Relaxed structures: MgS/CdS on CdS(001)

Each layer is strained to the substrate's lattice, and an alloy is one quasirandom cell.

Bulk MgS, strained in its (001) plane (MgS), relaxed in r2SCAN+rVV10:
{"group": "Imm2", "cell": {"a": 4.146, "b": 4.146, "c": 5.303}, "sites": [["Mg", "2b", 0, 0.5, 0.1249], ["S", "2a", 0, 0, 0.8751]]}

A superlattice of the two layers (6 Cd, 6 Mg and 12 S atoms), relaxed in r2SCAN:
24
Lattice="4.1458 0 0 0 4.1458 0 0 0 33.4975" pbc="T T T"
Mg 0 0 0.649
S 2.073 0 1.973
Mg 2.073 2.073 3.297
S 0 2.073 4.62
Mg 0 0 5.943
S 2.073 0 7.265
Mg 2.073 2.073 8.586
S 0 2.073 9.907
Mg 0 0 11.227
S 2.073 0 12.547
Mg 2.073 2.073 13.865
S 0 2.073 15.171
Cd 0 0 16.648
S 2.073 0 18.12
Cd 2.073 2.073 19.588
S 0 2.073 21.058
Cd 0 0 22.527
S 2.073 0 23.998
Cd 2.073 2.073 25.468
S 0 2.073 26.94
Cd 0 0 28.411
S 2.073 0 29.883
Cd 2.073 2.073 31.357
S 0 2.073 32.836
